Relaxed structures from a DFT study of these cases:
- a 2-atom W cluster on hydroxylated α-Al2O3(0001), with 15.3 bridging OH per nm²
- a single W adatom on hydroxylated α-Al2O3(0001), with 15.3 bridging OH per nm²
- a 3-atom W cluster on hydroxylated α-Al2O3(0001), with 15.3 bridging OH per nm²
- a 4-atom W cluster on hydroxylated α-Al2O3(0001), with 15.3 bridging OH per nm²
- a 5-atom W cluster on hydroxylated α-Al2O3(0001), with 15.3 bridging OH per nm²
- a 6-atom W cluster on hydroxylated α-Al2O3(0001), with 15.3 bridging OH per nm²

They can include metastable forms and reference structures, such as a clean host or a free molecule. Learned potentials proposed many of the starting structures, and made any amorphous part.

A slab (Al49H21O84W4), relaxed in r2SCAN+rVV10 with the first 35 atoms held:
158
Lattice="12.5758 0 0 -6.2879 10.891 0 0 0 26" pbc="T T F"
Al 0.001 0 2
Al 8.085 1.556 2
Al 3.594 3.112 2
Al -0.897 4.668 2
Al 7.187 6.224 2
Al 2.696 7.78 2
Al -1.796 9.336 2
O 11.002 0.59 2.137
O 1.299 1.069 2.137
O 3.871 1.453 2.137
O 6.511 2.146 2.137
O 9.383 2.625 2.137
O -0.621 3.009 2.137
O 2.019 3.702 2.137
O 4.892 4.181 2.137
O 7.464 4.565 2.137
O -2.472 5.258 2.137
O 0.401 5.737 2.137
O 2.972 6.121 2.137
O 5.612 6.814 2.137
O -4.091 7.293 2.137
O -1.519 7.677 2.137
O 1.121 8.369 2.137
O 3.994 8.848 2.137
O 6.565 9.233 2.137
O -3.37 9.925 2.137
O -0.498 10.404 2.137
O 2.074 10.788 2.137
Al 5.39 1.038 3.002
Al 0.899 2.594 3.002
Al 8.984 4.149 3.002
Al 4.492 5.705 3.002
Al 0.001 7.261 3.002
Al -4.49 8.817 3.002
Al 3.594 10.373 3.002
Al 2.696 0.52 3.279
Al 10.779 2.075 3.281
Al 6.289 3.629 3.28
Al 1.798 5.186 3.282
Al -2.692 6.742 3.276
Al 5.39 8.299 3.278
Al 0.899 9.855 3.28
O 4.279 0.067 4.272
O 6.79 0.558 4.277
O 9.598 0.931 4.281
O -0.217 1.623 4.283
O 2.297 2.115 4.28
O 5.107 2.49 4.279
O 7.871 3.174 4.276
O 10.382 3.671 4.282
O 0.616 4.047 4.286
O 3.376 4.734 4.283
O 5.884 5.234 4.277
O 8.705 5.599 4.276
O -1.107 6.284 4.279
O 1.4 6.779 4.285
O 4.208 7.157 4.286
O 6.963 7.845 4.272
O -3.093 8.336 4.271
O -0.282 8.71 4.276
O 2.479 9.399 4.282
O 4.992 9.894 4.282
O -4.783 10.267 4.278
Al 7.188 6.222 5.135
Al -1.796 9.335 5.141
Al 12.572 0.002 5.156
Al 8.085 1.555 5.155
Al 3.597 3.11 5.157
Al -0.896 4.664 5.157
Al 2.696 7.779 5.156
Al 5.39 1.034 5.611
Al 0.899 2.592 5.617
Al 8.981 4.148 5.615
Al 4.488 5.705 5.617
Al 0.003 7.259 5.61
Al -4.496 8.826 5.601
Al 3.589 10.376 5.613
O 7.433 4.775 6.422
O 8.265 7.187 6.43
O -3.176 9.829 6.424
O 8.361 0.117 6.468
O 11.189 0.469 6.475
O 1.112 0.955 6.465
O 3.874 1.676 6.463
O 6.695 2.026 6.468
O 9.201 2.518 6.469
O -0.62 3.233 6.471
O 2.205 3.589 6.473
O 4.705 4.076 6.471
O -2.261 5.16 6.466
O 0.21 5.643 6.507
O 2.974 6.344 6.476
O 5.788 6.715 6.497
O -1.517 7.878 6.452
O 1.308 8.252 6.472
O 3.805 8.746 6.473
O 6.564 9.435 6.482
O -0.678 10.289 6.459
Al -2.733 6.754 7.344
Al 2.704 0.511 7.386
Al 10.785 2.069 7.402
Al 6.289 3.619 7.397
Al 1.808 5.181 7.407
Al 5.37 8.302 7.393
Al 0.898 9.845 7.401
Al -0.007 0.019 7.732
Al 8.064 1.565 7.727
Al 3.575 3.123 7.731
Al -0.91 4.681 7.737
Al 7.164 6.21 7.694
Al 2.67 7.795 7.728
Al -1.812 9.35 7.703
O 8.731 5.723 8.415
O -2.985 8.226 8.455
O -4.752 10.421 8.547
O 6.931 0.433 8.607
O 9.607 1.093 8.575
O -0.425 1.533 8.631
O 2.443 1.991 8.602
O 5.114 2.653 8.578
O 7.664 3.087 8.62
O -2.052 3.563 8.595
H 8.415 3.704 8.636
O 0.63 4.204 8.574
O 3.176 4.645 8.638
O 6.05 5.109 8.611
O 1.558 6.663 8.631
O 4.224 7.34 8.596
H 7.59 8.367 8.594
O -0.282 8.854 8.555
O 2.275 9.316 8.633
O 5.174 9.757 8.624
O -2.217 10.862 8.619
H 4.825 0.584 8.662
H 0.328 2.147 8.67
H 3.939 5.248 8.677
H -0.573 6.858 8.71
H 3.014 9.948 8.655
O -1.296 6.198 8.79
O 6.864 7.724 8.76
H 2.795 1.7 9.446
H 8.839 5.671 9.397
H -2.934 8.13 9.438
H 7.285 0.152 9.454
H 9.775 1.34 9.484
H 5.281 2.935 9.478
H -1.786 3.348 9.493
H 0.837 4.367 9.494
H 6.439 4.901 9.474
H 1.955 6.381 9.459
H 4.3 7.677 9.49
H -0.188 9.05 9.489
H 5.557 9.532 9.476
H -4.53 10.502 9.477
W -2.04 6.358 10.995
W 7.669 7.266 11.056
W 8.648 5.34 11.797
W -3.009 8.234 11.876

A slab (Al49H21O84W4), relaxed in r2SCAN+rVV10 with the first 35 atoms held:
158
Lattice="12.5758 0 0 -6.2879 10.891 0 0 0 26" pbc="T T F"
Al 0.001 0 2
Al 8.085 1.556 2
Al 3.594 3.112 2
Al -0.897 4.668 2
Al 7.187 6.224 2
Al 2.696 7.78 2
Al -1.796 9.336 2
O 11.002 0.59 2.137
O 1.299 1.069 2.137
O 3.871 1.453 2.137
O 6.511 2.146 2.137
O 9.383 2.625 2.137
O -0.621 3.009 2.137
O 2.019 3.702 2.137
O 4.892 4.181 2.137
O 7.464 4.565 2.137
O -2.472 5.258 2.137
O 0.401 5.737 2.137
O 2.972 6.121 2.137
O 5.612 6.814 2.137
O -4.091 7.293 2.137
O -1.519 7.677 2.137
O 1.121 8.369 2.137
O 3.994 8.848 2.137
O 6.565 9.233 2.137
O -3.37 9.925 2.137
O -0.498 10.404 2.137
O 2.074 10.788 2.137
Al 5.39 1.038 3.002
Al 0.899 2.594 3.002
Al 8.984 4.149 3.002
Al 4.492 5.705 3.002
Al 0.001 7.261 3.002
Al -4.49 8.817 3.002
Al 3.594 10.373 3.002
Al 2.695 0.517 3.282
Al 10.779 2.071 3.279
Al 6.29 3.63 3.28
Al 1.8 5.188 3.275
Al -2.696 6.745 3.277
Al 5.391 8.3 3.282
Al 0.899 9.855 3.28
O 4.274 0.066 4.284
O 6.787 0.557 4.279
O 9.6 0.933 4.28
O -0.215 1.619 4.279
O 2.295 2.118 4.283
O 5.106 2.49 4.281
O 7.868 3.176 4.281
O 10.377 3.672 4.272
O 0.619 4.044 4.273
O 3.38 4.731 4.28
O 5.89 5.225 4.282
O 8.697 5.6 4.279
O -1.116 6.29 4.268
O 1.401 6.782 4.273
O 4.21 7.155 4.277
O 6.971 7.844 4.282
O -3.092 8.337 4.281
O -0.289 8.71 4.28
O 2.482 9.403 4.275
O 4.994 9.896 4.282
O -4.774 10.266 4.279
Al 3.596 3.11 5.148
Al -0.897 4.668 5.112
Al 2.698 7.783 5.146
Al 8.085 1.551 5.156
Al 7.188 6.224 5.158
Al -1.802 9.335 5.162
Al -6.283 10.888 5.16
Al 5.386 1.032 5.617
Al 0.895 2.583 5.612
Al 8.972 4.144 5.61
Al 4.501 5.706 5.608
Al -0.003 7.274 5.602
Al -4.495 8.819 5.617
Al 3.596 10.373 5.618
O -0.644 3.222 6.433
O 0.2 5.633 6.439
O 1.316 8.262 6.442
O 8.361 0.12 6.465
O 11.188 0.479 6.484
O 1.112 0.954 6.462
O 3.86 1.678 6.464
O 6.692 2.033 6.465
O 9.194 2.518 6.467
O 2.207 3.61 6.475
O 4.702 4.079 6.487
O 7.463 4.788 6.468
O -2.293 5.162 6.457
O 2.981 6.332 6.454
O 5.801 6.699 6.471
O 8.298 7.186 6.47
O -1.52 7.877 6.478
O 3.815 8.737 6.463
O 6.565 9.453 6.472
O -3.186 9.803 6.479
O -0.686 10.287 6.467
Al 1.789 5.218 7.337
Al 2.691 0.516 7.416
Al 10.759 2.059 7.413
Al 6.302 3.629 7.406
Al -2.712 6.741 7.389
Al 5.395 8.29 7.411
Al 0.903 9.846 7.396
Al -0.942 4.649 7.633
Al 12.565 0.009 7.737
Al 8.049 1.566 7.728
Al 3.603 3.109 7.715
Al 7.169 6.239 7.736
Al 2.685 7.808 7.714
Al -1.81 9.352 7.743
O 0.618 4.238 8.524
O 1.544 6.661 8.529
O 6.918 0.436 8.599
O 9.578 1.11 8.598
O -0.403 1.559 8.567
O 2.413 2.049 8.563
O 5.13 2.648 8.561
O 7.662 3.093 8.627
H 0.834 3.285 8.582
O -2.05 3.565 8.581
O 6.039 5.112 8.614
O 8.726 5.766 8.57
H -0.53 6.822 8.593
O 4.212 7.305 8.56
O 6.77 7.758 8.631
O -2.902 8.184 8.622
O -0.263 8.857 8.553
O 2.269 9.316 8.616
O 5.142 9.768 8.615
O -4.764 10.444 8.593
O -2.233 10.872 8.623
H 4.804 0.596 8.683
H 8.42 3.702 8.656
O 3.209 4.632 8.716
H 3.937 5.292 8.677
O -1.214 6.129 8.704
H 7.514 8.383 8.672
H 3.017 9.934 8.678
H 7.252 0.16 9.456
H 9.687 1.402 9.505
H -0.331 1.76 9.512
H 2.481 1.918 9.521
H 5.321 2.746 9.494
H -1.797 3.43 9.512
H 6.379 4.845 9.472
H 8.879 5.981 9.491
H 1.762 6.542 9.486
H 4.313 7.478 9.499
H -2.567 7.946 9.491
H -0.042 8.944 9.482
H 5.479 9.481 9.467
H -4.573 10.683 9.502
W 0.104 5.089 10.549
W 2.505 4.442 10.903
W 0.685 3.477 12.139
W 1.429 5.886 12.37

A slab (Al49H21O84W4), relaxed in r2SCAN+rVV10 with the first 35 atoms held:
158
Lattice="12.5758 0 0 -6.2879 10.891 0 0 0 26" pbc="T T F"
Al 0.001 0 2
Al 8.085 1.556 2
Al 3.594 3.112 2
Al -0.897 4.668 2
Al 7.187 6.224 2
Al 2.696 7.78 2
Al -1.796 9.336 2
O 11.002 0.59 2.137
O 1.299 1.069 2.137
O 3.871 1.453 2.137
O 6.511 2.146 2.137
O 9.383 2.625 2.137
O -0.621 3.009 2.137
O 2.019 3.702 2.137
O 4.892 4.181 2.137
O 7.464 4.565 2.137
O -2.472 5.258 2.137
O 0.401 5.737 2.137
O 2.972 6.121 2.137
O 5.612 6.814 2.137
O -4.091 7.293 2.137
O -1.519 7.677 2.137
O 1.121 8.369 2.137
O 3.994 8.848 2.137
O 6.565 9.233 2.137
O -3.37 9.925 2.137
O -0.498 10.404 2.137
O 2.074 10.788 2.137
Al 5.39 1.038 3.002
Al 0.899 2.594 3.002
Al 8.984 4.149 3.002
Al 4.492 5.705 3.002
Al 0.001 7.261 3.002
Al -4.49 8.817 3.002
Al 3.594 10.373 3.002
Al 2.698 0.52 3.28
Al 10.78 2.078 3.28
Al 6.287 3.632 3.278
Al 1.797 5.186 3.284
Al -2.693 6.742 3.281
Al 5.391 8.296 3.279
Al 0.898 9.853 3.28
O 4.277 0.064 4.279
O 6.79 0.556 4.271
O 9.598 0.93 4.281
O -0.219 1.62 4.284
O 2.293 2.114 4.281
O 5.101 2.487 4.273
O 7.868 3.179 4.269
O 10.386 3.671 4.279
O 0.612 4.043 4.285
O 3.375 4.733 4.28
O 5.889 5.226 4.272
O 8.701 5.599 4.276
O -1.111 6.289 4.284
O 1.399 6.785 4.286
O 4.206 7.159 4.279
O 6.973 7.845 4.276
O -3.089 8.339 4.277
O -0.279 8.71 4.283
O 2.479 9.4 4.283
O 4.989 9.898 4.281
O -4.772 10.269 4.275
Al 8.079 1.561 5.132
Al 7.187 6.219 5.149
Al -6.281 10.889 5.134
Al 3.593 3.109 5.158
Al -0.898 4.67 5.162
Al 2.696 7.78 5.153
Al -1.792 9.333 5.155
Al 5.379 1.037 5.608
Al 0.9 2.597 5.619
Al 8.981 4.157 5.608
Al 4.486 5.698 5.609
Al 0.003 7.26 5.623
Al -4.481 8.81 5.609
Al 3.589 10.379 5.609
O 6.69 2.037 6.437
O 9.19 2.516 6.439
O 5.797 6.696 6.449
O 6.56 9.454 6.439
O 8.356 0.105 6.47
O 11.182 0.485 6.499
O 1.11 0.964 6.476
O 3.865 1.675 6.463
O -0.619 3.217 6.484
O 2.204 3.589 6.472
O 4.703 4.071 6.46
O 7.46 4.789 6.452
O -2.279 5.141 6.467
O 0.22 5.627 6.478
O 2.97 6.345 6.465
O 8.306 7.181 6.458
O -1.513 7.899 6.473
O 1.308 8.262 6.5
O 3.803 8.751 6.472
O -3.183 9.812 6.464
O -0.685 10.297 6.462
Al 2.717 0.518 7.41
Al 10.755 2.096 7.376
Al 6.284 3.633 7.386
Al 1.802 5.178 7.411
Al -2.689 6.734 7.401
Al 5.395 8.274 7.36
Al 0.874 9.859 7.406
Al 8.032 1.572 7.678
Al 3.572 3.128 7.737
Al -0.907 4.686 7.747
Al 7.17 6.239 7.72
Al 2.692 7.77 7.724
Al -1.819 9.347 7.726
Al -6.258 10.884 7.678
H 3.059 9.956 8.518
O 6.94 0.448 8.588
O 9.582 1.158 8.58
O 2.437 1.997 8.608
O 5.119 2.652 8.553
O 7.658 3.093 8.587
O -2.041 3.546 8.586
H 8.397 3.722 8.628
O 0.629 4.207 8.583
O 3.177 4.655 8.624
O 6.029 5.117 8.584
O 8.706 5.761 8.563
O -1.324 6.205 8.634
O 1.566 6.675 8.634
O 4.236 7.352 8.568
O 6.769 7.776 8.583
O -2.949 8.221 8.601
H 7.53 8.379 8.63
O -0.274 8.902 8.607
O 5.185 9.794 8.607
O -4.747 10.428 8.551
O -2.205 10.874 8.62
H 4.838 0.594 8.65
O -0.443 1.455 8.727
H 3.936 5.263 8.665
H -0.578 6.824 8.696
O 2.327 9.327 8.673
H 0.293 2.087 8.841
H 5.543 9.339 9.404
H 7.247 0.34 9.51
H 9.371 1.571 9.463
H 2.76 1.734 9.473
H 5.321 2.818 9.474
H -1.878 3.329 9.513
H 0.78 4.42 9.505
H 6.337 4.873 9.46
H 8.874 5.968 9.482
H 1.944 6.383 9.47
H 4.382 7.601 9.496
H -2.618 7.969 9.466
H -0.203 9.272 9.492
H -4.634 10.574 9.493
W 10.998 0.402 10.459
W 2.794 9.681 10.973
W 9.425 0.769 12.167
W 4.792 9.717 12.222

A slab (Al49H21O84W4), relaxed in r2SCAN+rVV10 with the first 35 atoms held:
158
Lattice="12.5758 0 0 -6.2879 10.891 0 0 0 26" pbc="T T F"
Al 0.001 0 2
Al 8.085 1.556 2
Al 3.594 3.112 2
Al -0.897 4.668 2
Al 7.187 6.224 2
Al 2.696 7.78 2
Al -1.796 9.336 2
O 11.002 0.59 2.137
O 1.299 1.069 2.137
O 3.871 1.453 2.137
O 6.511 2.146 2.137
O 9.383 2.625 2.137
O -0.621 3.009 2.137
O 2.019 3.702 2.137
O 4.892 4.181 2.137
O 7.464 4.565 2.137
O -2.472 5.258 2.137
O 0.401 5.737 2.137
O 2.972 6.121 2.137
O 5.612 6.814 2.137
O -4.091 7.293 2.137
O -1.519 7.677 2.137
O 1.121 8.369 2.137
O 3.994 8.848 2.137
O 6.565 9.233 2.137
O -3.37 9.925 2.137
O -0.498 10.404 2.137
O 2.074 10.788 2.137
Al 5.39 1.038 3.002
Al 0.899 2.594 3.002
Al 8.984 4.149 3.002
Al 4.492 5.705 3.002
Al 0.001 7.261 3.002
Al -4.49 8.817 3.002
Al 3.594 10.373 3.002
Al 2.696 0.518 3.279
Al 10.78 2.075 3.28
Al 6.29 3.631 3.28
Al 1.798 5.188 3.28
Al -2.695 6.743 3.278
Al 5.39 8.298 3.285
Al 0.9 9.854 3.281
O 4.279 0.063 4.274
O 6.793 0.559 4.278
O 9.603 0.932 4.287
O -0.218 1.617 4.277
O 2.294 2.116 4.276
O 5.111 2.493 4.276
O 7.869 3.176 4.281
O 10.378 3.671 4.271
O 0.613 4.042 4.274
O 3.382 4.733 4.279
O 5.888 5.226 4.284
O 8.693 5.599 4.277
O -1.118 6.291 4.267
O 1.404 6.784 4.278
O 4.206 7.156 4.288
O 6.967 7.844 4.283
O -3.094 8.337 4.274
O -0.282 8.711 4.277
O 2.482 9.402 4.285
O 4.992 9.899 4.291
O -4.775 10.266 4.278
Al 3.597 3.107 5.143
Al -0.904 4.67 5.135
Al 0.008 0.002 5.155
Al 8.088 1.554 5.154
Al 7.185 6.222 5.159
Al 2.695 7.782 5.161
Al -1.797 9.333 5.15
Al 5.396 1.033 5.61
Al 0.897 2.597 5.606
Al 8.972 4.151 5.608
Al 4.49 5.703 5.618
Al -0.005 7.269 5.603
Al -4.495 8.812 5.611
Al 3.599 10.372 5.623
O 3.874 1.671 6.432
O -0.638 3.211 6.447
O 0.196 5.633 6.424
O 8.373 0.118 6.477
O 11.188 0.486 6.517
O 1.098 0.959 6.457
O 6.701 2.029 6.468
O 9.194 2.522 6.468
O 2.223 3.613 6.45
O 4.701 4.081 6.495
O 7.457 4.785 6.47
O -2.297 5.146 6.452
O 2.976 6.324 6.493
O 5.793 6.697 6.48
O 8.293 7.184 6.466
O -1.52 7.9 6.459
O 1.313 8.249 6.47
O 3.811 8.739 6.482
O 6.562 9.454 6.47
O -3.184 9.807 6.457
O -0.674 10.294 6.463
Al 2.705 0.502 7.38
Al 10.762 2.089 7.394
Al 6.297 3.622 7.407
Al 1.758 5.186 7.359
Al -2.698 6.743 7.386
Al 5.393 8.292 7.403
Al 0.906 9.844 7.396
Al 0.002 0.001 7.73
Al 8.067 1.567 7.725
Al 3.589 3.101 7.701
Al -0.935 4.691 7.691
Al 7.16 6.237 7.735
Al 2.678 7.781 7.746
Al -1.811 9.352 7.721
O 0.619 4.209 8.45
O 2.415 1.992 8.467
H 0.425 2.185 8.481
O 5.124 2.628 8.545
O 6.953 0.435 8.617
O 9.621 1.131 8.61
O 7.673 3.091 8.631
O -2.031 3.556 8.598
O 6.035 5.101 8.628
O 8.707 5.761 8.566
O -1.325 6.204 8.611
O 1.535 6.639 8.569
H -0.573 6.82 8.634
O 4.221 7.318 8.592
O 6.767 7.764 8.631
O -2.946 8.221 8.596
O -0.272 8.871 8.57
O 2.273 9.305 8.642
O 5.163 9.789 8.648
O -4.752 10.426 8.569
O -2.217 10.869 8.609
H 4.802 0.615 8.656
O -0.309 1.57 8.716
H 8.42 3.712 8.651
H 7.522 8.377 8.661
H 3.029 9.913 8.69
O 3.178 4.562 8.804
H 3.93 5.191 8.796
H 2.516 1.838 9.437
H 0.68 4.316 9.433
H -2.58 7.953 9.442
H 5.59 9.471 9.449
H 7.34 0.157 9.45
H 9.679 1.531 9.481
H 5.243 2.751 9.488
H -1.661 3.414 9.486
H 6.424 4.804 9.455
H 8.881 6.002 9.476
H 1.648 6.383 9.49
H 4.36 7.602 9.496
H -0.12 9.142 9.475
H -4.58 10.737 9.47
W 0.211 1.946 11.006
W 2.505 3.929 11.016
W 2.333 1.799 11.843
W 0.368 4.082 11.812

A slab (Al49H21O84W4), relaxed in r2SCAN+rVV10 with the first 35 atoms held:
158
Lattice="12.5758 0 0 -6.2879 10.891 0 0 0 26" pbc="T T F"
Al 0.001 0 2
Al 8.085 1.556 2
Al 3.594 3.112 2
Al -0.897 4.668 2
Al 7.187 6.224 2
Al 2.696 7.78 2
Al -1.796 9.336 2
O 11.002 0.59 2.137
O 1.299 1.069 2.137
O 3.871 1.453 2.137
O 6.511 2.146 2.137
O 9.383 2.625 2.137
O -0.621 3.009 2.137
O 2.019 3.702 2.137
O 4.892 4.181 2.137
O 7.464 4.565 2.137
O -2.472 5.258 2.137
O 0.401 5.737 2.137
O 2.972 6.121 2.137
O 5.612 6.814 2.137
O -4.091 7.293 2.137
O -1.519 7.677 2.137
O 1.121 8.369 2.137
O 3.994 8.848 2.137
O 6.565 9.233 2.137
O -3.37 9.925 2.137
O -0.498 10.404 2.137
O 2.074 10.788 2.137
Al 5.39 1.038 3.002
Al 0.899 2.594 3.002
Al 8.984 4.149 3.002
Al 4.492 5.705 3.002
Al 0.001 7.261 3.002
Al -4.49 8.817 3.002
Al 3.594 10.373 3.002
Al 2.696 0.518 3.28
Al 10.781 2.075 3.281
Al 6.288 3.633 3.281
Al 1.799 5.188 3.281
Al -2.695 6.742 3.278
Al 5.39 8.298 3.287
Al 0.9 9.853 3.282
O 4.279 0.062 4.274
O 6.792 0.558 4.281
O 9.601 0.932 4.288
O -0.218 1.616 4.276
O 2.298 2.114 4.277
O 5.111 2.492 4.278
O 7.868 3.177 4.28
O 10.379 3.67 4.269
O 0.616 4.04 4.274
O 3.381 4.735 4.281
O 5.888 5.227 4.283
O 8.695 5.6 4.276
O -1.116 6.29 4.267
O 1.405 6.784 4.279
O 4.206 7.158 4.288
O 6.968 7.844 4.282
O -3.093 8.335 4.273
O -0.282 8.712 4.279
O 2.48 9.404 4.288
O 4.991 9.899 4.291
O -4.775 10.266 4.278
Al 8.086 1.558 5.15
Al 3.597 3.111 5.15
Al -0.9 4.666 5.133
Al -1.799 9.332 5.144
Al 0.007 0.002 5.153
Al 7.185 6.221 5.159
Al 2.696 7.781 5.164
Al 5.396 1.035 5.607
Al 0.904 2.596 5.609
Al 8.974 4.154 5.605
Al 4.49 5.707 5.623
Al -0.002 7.261 5.604
Al -4.499 8.81 5.61
Al 3.596 10.374 5.624
O 3.88 1.658 6.441
O -0.636 3.208 6.443
O -2.291 5.142 6.448
O 0.205 5.627 6.426
O 8.364 0.124 6.485
O 11.186 0.486 6.515
O 1.101 0.956 6.457
O 6.698 2.035 6.472
O 9.199 2.521 6.46
O 2.23 3.601 6.452
O 4.699 4.082 6.494
O 7.461 4.793 6.462
O 2.974 6.329 6.494
O 5.794 6.706 6.476
O 8.297 7.184 6.466
O -1.523 7.891 6.455
O 1.309 8.253 6.469
O 3.804 8.745 6.484
O 6.558 9.454 6.467
O -3.186 9.8 6.455
O -0.681 10.294 6.466
Al 2.706 0.494 7.381
Al 10.766 2.088 7.393
Al 6.3 3.653 7.405
Al 1.775 5.175 7.371
Al -2.697 6.725 7.384
Al 5.387 8.296 7.406
Al 0.896 9.848 7.384
Al 0.004 0.001 7.727
Al 8.076 1.587 7.712
Al 3.613 3.081 7.716
Al -0.925 4.685 7.688
Al 7.166 6.253 7.74
Al -1.825 9.315 7.71
Al 2.668 7.79 7.751
O 2.443 1.973 8.478
H 0.414 2.199 8.484
O 0.623 4.199 8.45
H 4.875 0.446 8.641
O 6.905 0.489 8.628
O 9.611 1.133 8.613
O 5.147 2.771 8.615
O 7.687 3.108 8.61
O -2.027 3.553 8.593
H 8.43 3.734 8.641
O 6.028 5.139 8.603
O 8.71 5.753 8.56
O -1.318 6.197 8.607
O 1.532 6.641 8.577
H -0.558 6.802 8.627
O 4.209 7.34 8.596
O 6.767 7.78 8.629
O -2.951 8.197 8.594
O -0.273 8.882 8.559
O 2.252 9.33 8.636
O 5.16 9.799 8.645
O -4.752 10.425 8.571
O -2.225 10.821 8.623
O -0.311 1.571 8.708
H 7.514 8.402 8.661
H 3.013 9.932 8.686
O 3.167 4.56 8.782
H 3.937 5.165 8.794
H 5.548 1.999 9.017
H 0.679 4.296 9.437
H 6.31 4.78 9.447
H -2.598 7.936 9.446
H 7.295 0.193 9.456
H 9.668 1.544 9.479
H 2.519 1.82 9.452
H -1.661 3.42 9.485
H 8.886 5.966 9.475
H 1.662 6.375 9.493
H 4.365 7.593 9.505
H -0.105 9.084 9.478
H 5.575 9.483 9.453
H -4.598 10.749 9.472
W 0.152 1.919 11.005
W 2.477 3.848 11.003
W 2.264 1.727 11.849
W 0.346 4.06 11.802

A slab (Al49H21O84W4, net moment 2 μB), relaxed in r2SCAN+rVV10 with the first 35 atoms held:
158
Lattice="12.5758 0 0 -6.2879 10.891 0 0 0 26" pbc="T T F"
Al 0.001 0 2
Al 8.085 1.556 2
Al 3.594 3.112 2
Al -0.897 4.668 2
Al 7.187 6.224 2
Al 2.696 7.78 2
Al -1.796 9.336 2
O 11.002 0.59 2.137
O 1.299 1.069 2.137
O 3.871 1.453 2.137
O 6.511 2.146 2.137
O 9.383 2.625 2.137
O -0.621 3.009 2.137
O 2.019 3.702 2.137
O 4.892 4.181 2.137
O 7.464 4.565 2.137
O -2.472 5.258 2.137
O 0.401 5.737 2.137
O 2.972 6.121 2.137
O 5.612 6.814 2.137
O -4.091 7.293 2.137
O -1.519 7.677 2.137
O 1.121 8.369 2.137
O 3.994 8.848 2.137
O 6.565 9.233 2.137
O -3.37 9.925 2.137
O -0.498 10.404 2.137
O 2.074 10.788 2.137
Al 5.39 1.038 3.002
Al 0.899 2.594 3.002
Al 8.984 4.149 3.002
Al 4.492 5.705 3.002
Al 0.001 7.261 3.002
Al -4.49 8.817 3.002
Al 3.594 10.373 3.002
Al 2.698 0.518 3.283
Al 10.78 2.072 3.276
Al 6.287 3.634 3.281
Al 1.801 5.187 3.28
Al -2.695 6.745 3.28
Al 5.39 8.298 3.284
Al 0.897 9.853 3.284
O 4.279 0.064 4.284
O 6.789 0.557 4.284
O 9.592 0.928 4.277
O -0.21 1.614 4.276
O 2.304 2.114 4.278
O 5.108 2.489 4.283
O 7.863 3.181 4.272
O 10.379 3.672 4.267
O 0.621 4.047 4.268
O 3.378 4.737 4.281
O 5.887 5.232 4.277
O 8.696 5.601 4.278
O -1.11 6.29 4.275
O 1.4 6.783 4.286
O 4.203 7.158 4.284
O 6.971 7.848 4.281
O -3.085 8.335 4.282
O -0.284 8.71 4.291
O 2.474 9.4 4.288
O 4.99 9.891 4.277
O -4.768 10.266 4.279
Al 8.078 1.561 5.144
Al -0.893 4.667 5.116
Al 3.601 3.119 5.161
Al 7.177 6.229 5.158
Al 2.695 7.777 5.164
Al -1.797 9.338 5.164
Al -6.281 10.88 5.151
Al 5.391 1.039 5.621
Al 0.925 2.582 5.6
Al 8.964 4.166 5.594
Al 4.491 5.714 5.622
Al 0.008 7.259 5.616
Al -4.489 8.816 5.619
Al 3.583 10.361 5.609
O 11.186 0.473 6.449
O 9.188 2.506 6.414
O -0.617 3.221 6.406
O -2.273 5.159 6.446
O 8.362 0.12 6.491
O 1.123 0.961 6.474
O 3.877 1.66 6.477
O 6.699 2.043 6.477
O 2.216 3.58 6.455
O 4.704 4.082 6.472
O 7.447 4.798 6.453
O 0.219 5.628 6.475
O 2.966 6.338 6.488
O 5.791 6.719 6.478
O 8.306 7.182 6.458
O -1.505 7.862 6.498
O 1.309 8.254 6.489
O 3.798 8.745 6.473
O 6.568 9.471 6.463
O -3.172 9.791 6.477
O -0.683 10.294 6.478
Al 10.779 2.058 7.265
Al 2.722 0.493 7.419
Al 6.286 3.666 7.407
Al 1.812 5.158 7.408
Al -2.705 6.723 7.399
Al 5.394 8.343 7.419
Al 0.891 9.863 7.401
Al 0.013 0.046 7.736
Al 8.087 1.574 7.718
Al 3.589 3.09 7.739
Al -0.88 4.634 7.655
Al 7.184 6.268 7.732
Al 2.717 7.785 7.74
Al -1.795 9.293 7.751
O 10.436 3.538 8.416
H 9.541 3.939 8.368
O 7.715 3.126 8.538
O 0.624 4.183 8.525
O 8.725 5.747 8.53
O 6.893 0.511 8.617
O 9.643 1.206 8.65
O -0.447 1.61 8.587
O 2.456 1.974 8.594
H 0.306 2.231 8.634
O 5.137 2.803 8.635
O 3.152 4.621 8.621
O 5.995 5.196 8.615
O 1.509 6.696 8.64
O 6.777 7.798 8.6
O -2.915 8.162 8.6
O -0.243 8.985 8.647
O 2.3 9.353 8.591
O 5.122 9.869 8.575
O -4.759 10.437 8.583
O -2.228 10.801 8.648
H 9.856 0.256 8.741
H 4.888 0.392 8.741
H 3.988 5.097 8.681
O 4.234 7.476 8.652
H 7.514 8.425 8.662
O -1.312 6.051 8.763
H -0.441 6.478 8.837
H 0.127 8.106 8.781
H 5.553 1.976 8.893
H 4.662 6.676 8.967
H 7.141 0.274 9.516
H 2.683 1.825 9.515
H 7.871 3.243 9.498
H 0.648 4.247 9.507
H 6.243 4.901 9.498
H 8.845 5.725 9.501
H 1.788 6.366 9.506
H -2.751 7.945 9.521
H 2.029 9.238 9.504
H 5.278 9.549 9.467
H -4.593 10.637 9.504
W 10.543 2.654 10.395
W -1.61 5.021 11.02
W -0.586 3.414 12.34
W 9.592 3.574 12.345
